Relaxed crystal structures

LaTaC2 (Pnma), relaxed in r2SCAN:
{"group": "Pnma", "cell": {"a": 5.972, "b": 3.803, "c": 11.038}, "sites": [["La", "4c", 0.0812, 0.25, 0.1421], ["Ta", "4c", 0.419, 0.25, 0.8916], ["C", "4c", 0.151, 0.25, 0.7495], ["C", "4c", 0.6829, 0.25, 0.0391]]}

LaVC2 (Pnma), relaxed in r2SCAN:
{"group": "Pnma", "cell": {"a": 5.739, "b": 3.861, "c": 10.117}, "sites": [["La", "4c", 0.086, 0.25, 0.1433], ["V", "4c", 0.4366, 0.25, 0.8936], ["C", "4c", 0.1471, 0.25, 0.7471], ["C", "4c", 0.6472, 0.25, 0.0586]]}

CeTaC2 (Pnma), relaxed in r2SCAN:
{"group": "Pnma", "cell": {"a": 5.889, "b": 3.467, "c": 11.215}, "sites": [["Ce", "4c", 0.0799, 0.25, 0.1408], ["Ta", "4c", 0.4148, 0.25, 0.8929], ["C", "4c", 0.1614, 0.25, 0.753], ["C", "4c", 0.7173, 0.25, 0.0173]]}

La2Ta2C3 (C2/m), relaxed in r2SCAN:
{"group": "C2/m", "cell": {"a": 11.75, "b": 3.65, "c": 6.048, "beta": 105.97}, "sites": [["La", "4i", 0.3926, 0, 0.1747], ["Ta", "4i", 0.1527, 0, 0.3803], ["C", "4i", 0.2796, 0, 0.7173], ["C", "2c", 0, 0, 0.5]]}

Ce2Ta2C3 (C2/m), relaxed in r2SCAN:
{"group": "C2/m", "cell": {"a": 10.664, "b": 3.2, "c": 6.149, "beta": 94.51}, "sites": [["Ce", "4i", 0.3866, 0, 0.1048], ["Ta", "4i", 0.1318, 0, 0.419], ["C", "4i", 0.2486, 0, 0.7195], ["C", "2d", 0, 0.5, 0.5]]}

La2Ta2C3 (C2/m), relaxed in r2SCAN:
{"group": "C2/m", "cell": {"a": 10.784, "b": 3.255, "c": 6.48, "beta": 95.17}, "sites": [["La", "4i", 0.3804, 0, 0.113], ["Ta", "4i", 0.132, 0, 0.4256], ["C", "4i", 0.2518, 0, 0.7025], ["C", "2d", 0, 0.5, 0.5]]}

Ca2Ta2C3 (C2/m), relaxed in r2SCAN:
{"group": "C2/m", "cell": {"a": 10.878, "b": 3.218, "c": 6.144, "beta": 97.32}, "sites": [["Ca", "4i", 0.3719, 0, 0.1105], ["Ta", "4i", 0.1325, 0, 0.4263], ["C", "4i", 0.2562, 0, 0.7096], ["C", "2d", 0, 0.5, 0.5]]}

Ce2Ta2C3 (C2/m), relaxed in PBEsol:
{"group": "C2/m", "cell": {"a": 10.585, "b": 3.17, "c": 6.083, "beta": 94.65}, "sites": [["Ce", "4i", 0.3866, 0, 0.1042], ["Ta", "4i", 0.1319, 0, 0.4183], ["C", "4i", 0.2487, 0, 0.7222], ["C", "2d", 0, 0.5, 0.5]]}

SrTa4C4 (I4/m), relaxed in PBEsol:
{"group": "I4/m", "cell": {"a": 8.597, "c": 3.368}, "sites": [["Sr", "2a", 0, 0, 0], ["Ta", "8h", 0.1733, 0.3735, 0], ["C", "8h", 0.3947, 0.2652, 0]]}

Ce2Ta4C5 (C2/m), relaxed in r2SCAN:
{"group": "C2/m", "cell": {"a": 10.658, "b": 3.184, "c": 10.809, "beta": 125.73}, "sites": [["Ce", "4i", 0.5718, 0, 0.4223], ["Ta", "4i", 0.9079, 0, 0.0842], ["Ta", "4i", 0.7145, 0, 0.2118], ["C", "4i", 0.3183, 0, 0.1533], ["C", "4i", 0.148, 0, 0.3076], ["C", "2b", 0, 0.5, 0]]}

Th2Ta2C3 (C2/m), relaxed in PBEsol:
{"group": "C2/m", "cell": {"a": 10.702, "b": 3.243, "c": 6.255, "beta": 96.37}, "sites": [["Th", "4i", 0.3816, 0, 0.1151], ["Ta", "4i", 0.1305, 0, 0.4153], ["C", "4i", 0.2511, 0, 0.7131], ["C", "2d", 0, 0.5, 0.5]]}

Ce2TaC2 (Immm), relaxed in r2SCAN:
{"group": "Immm", "cell": {"a": 3.197, "b": 5.431, "c": 9.755}, "sites": [["Ce", "4i", 0, 0, 0.3418], ["Ta", "2a", 0, 0, 0], ["C", "4j", 0.5, 0, 0.1549]]}

Ce2Ta2C3 (R-3m), relaxed in r2SCAN:
{"group": "R-3m", "cell": {"a": 3.234, "c": 35.739}, "sites": [["Ce", "6c", 0, 0, 0.1143], ["Ta", "6c", 0, 0, 0.3688], ["C", "6c", 0, 0, 0.2635], ["C", "3a", 0, 0, 0]]}

Ce2Ta2C3 (Cmmm), relaxed in r2SCAN:
{"group": "Cmmm", "cell": {"a": 6.332, "b": 10.231, "c": 3.182}, "sites": [["Ce", "4h", 0.2119, 0, 0.5], ["Ta", "4i", 0, 0.2768, 0], ["C", "2b", 0.5, 0, 0], ["C", "4f", 0.25, 0.25, 0.5]]}
